Relaxed structures from a DFT study of the aqueous cleavage of the Ge-O bond of GeCl(OH)2-OGeH3 (a cluster model of GeO2) by H3PO4; 3 further explicit waters

They can include metastable forms and fragments. Learned potentials proposed many of the starting structures.

The reactants' complex (1 Cl, 2 Ge, 14 H, 10 O and 1 P atoms, singlet), relaxed in B3LYP-D4 in a continuum of water:
28
pbc="F F F"
O -0.971 -1.744 -0.276
Ge -0.102 -1.092 -1.674
O -0.624 0.516 -2.159
Cl -0.399 -2.389 -3.393
O 1.617 -1.084 -1.293
Ge 2.902 -2.394 -1.481
O 0.378 2.601 0.72
P -1.128 2.297 1.016
O -1.748 3.683 1.449
O -1.229 1.379 2.271
O -1.886 1.802 -0.17
O -3.316 -0.532 0.026
O 0.074 -0.783 2.105
O 2.054 0.644 0.743
H -1.901 -1.372 -0.206
H -1.079 1.006 -1.42
H 2.262 -3.712 -1.028
H 3.293 -2.398 -2.964
H 4.015 -1.899 -0.555
H 1.042 1.823 0.706
H -1.33 4.113 2.216
H -0.723 0.466 2.222
H -3.919 -0.601 -0.73
H -2.923 0.371 -0.035
H -0.284 -1.222 1.296
H 0.933 -0.411 1.807
H 2.003 0.059 -0.056
H 2.988 0.874 0.865

The products' complex (1 Cl, 2 Ge, 14 H, 10 O and 1 P atoms, singlet), relaxed in B3LYP-D4 in a continuum of water:
28
pbc="F F F"
O 0.781 -0.815 -2.493
Ge 1.02 0.821 -1.903
O -0.479 1.665 -1.481
Cl 1.987 1.954 -3.446
O -0.249 -2.031 -0.369
Ge -0.268 -3.829 -0.016
O 0.915 -0.287 1.33
P 2.144 0.563 1.027
O 3.462 0.023 1.448
O 2.186 0.854 -0.552
O 1.953 2.004 1.68
O -1.318 0.748 1.747
O -2.201 -0.211 -0.491
O -0.41 3.036 0.88
H 0.392 -1.382 -1.761
H -1.191 1.022 -1.222
H 1.188 -4.318 -0.052
H -0.91 -4.013 1.367
H -1.118 -4.402 -1.154
H -1.834 0.396 0.948
H -0.368 0.296 1.638
H 1.11 2.468 1.424
H -3.098 -0.473 -0.747
H -1.132 1.716 1.539
H -1.626 -1.024 -0.518
H 0.244 -1.496 0.307
H -0.448 2.764 -0.069
H -0.73 3.949 0.941

An intermediate (1 Cl, 2 Ge, 14 H, 10 O and 1 P atoms, singlet), relaxed in B3LYP-D4 in a continuum of water:
28
pbc="F F F"
O 1.197 0.236 -1.989
Ge -0.19 -0.694 -1.305
O -1.825 -0.704 -2.056
Cl 0.436 -2.595 -2.588
O 0.027 -1.549 0.251
Ge 1.375 -2.689 0.764
O -0.5 2.568 1.526
P -1.184 1.351 0.976
O -1.004 0.103 1.928
O -0.681 0.933 -0.416
O -2.719 1.667 0.908
O -3.975 -0.127 -0.468
O 1.959 2.849 1.343
O 2.907 0.953 0.006
H 1.684 -0.308 -2.63
H -1.921 -1.462 -2.657
H 0.93 -4.111 0.407
H 2.648 -2.248 0.032
H 1.44 -2.448 2.278
H 0.905 2.735 1.416
H -0.59 -0.668 1.418
H 2.144 3.674 0.861
H -3.266 0.96 0.414
H -4.204 -0.911 0.055
H -3.239 -0.414 -1.064
H 2.349 2.048 0.776
H 2.301 0.698 -0.737
H 2.997 0.153 0.549

An intermediate (1 Cl, 2 Ge, 14 H, 10 O and 1 P atoms, singlet), relaxed in B3LYP-D4 in a continuum of water:
28
pbc="F F F"
O 0.374 -1.024 -2.188
Ge -0.03 0.537 -1.402
O -1.397 1.656 -1.74
Cl 1.373 1.759 -2.706
O -1.268 -0.562 -0.304
Ge -2.202 -2.127 -0.693
O -0.724 0.507 1.965
P 0.546 1.207 1.595
O 1.789 0.808 2.442
O 0.93 0.911 0.098
O 0.495 2.76 1.77
O 2.475 -1.621 2.126
O -1.062 3.853 0.011
O 1.711 -2.64 -0.279
H 0.956 -0.897 -2.955
H -2.217 1.277 -1.377
H -1.212 -3.28 -0.52
H -3.327 -2.118 0.345
H -2.669 -1.91 -2.132
H 2.162 -1.961 1.245
H 2.064 -0.186 2.342
H -0.119 3.233 1.102
H -0.63 4.588 -0.453
H 2.059 -2.198 2.787
H -1.202 3.161 -0.675
H -1.228 -0.274 0.662
H 1.103 -3.378 -0.122
H 1.25 -2.082 -0.943

A reactant or product on its own (1 Cl, 1 Ge, 4 H, 6 O and 1 P atoms, singlet), relaxed in B3LYP-D4 in a continuum of water:
13
pbc="F F F"
O -2.813 -1.138 -0.597
P -1.461 -0.918 -0.066
O -0.365 -1.989 -0.469
O -1.505 -0.864 1.516
O -0.803 0.41 -0.575
Ge 0.844 1.117 -0.463
O 0.49 2.831 -0.378
O 1.652 0.57 1.002
Cl 1.886 0.549 -2.253
H -0.57 -2.913 -0.238
H -0.652 -0.706 1.961
H 1.289 3.386 -0.378
H 2.009 -0.334 0.939
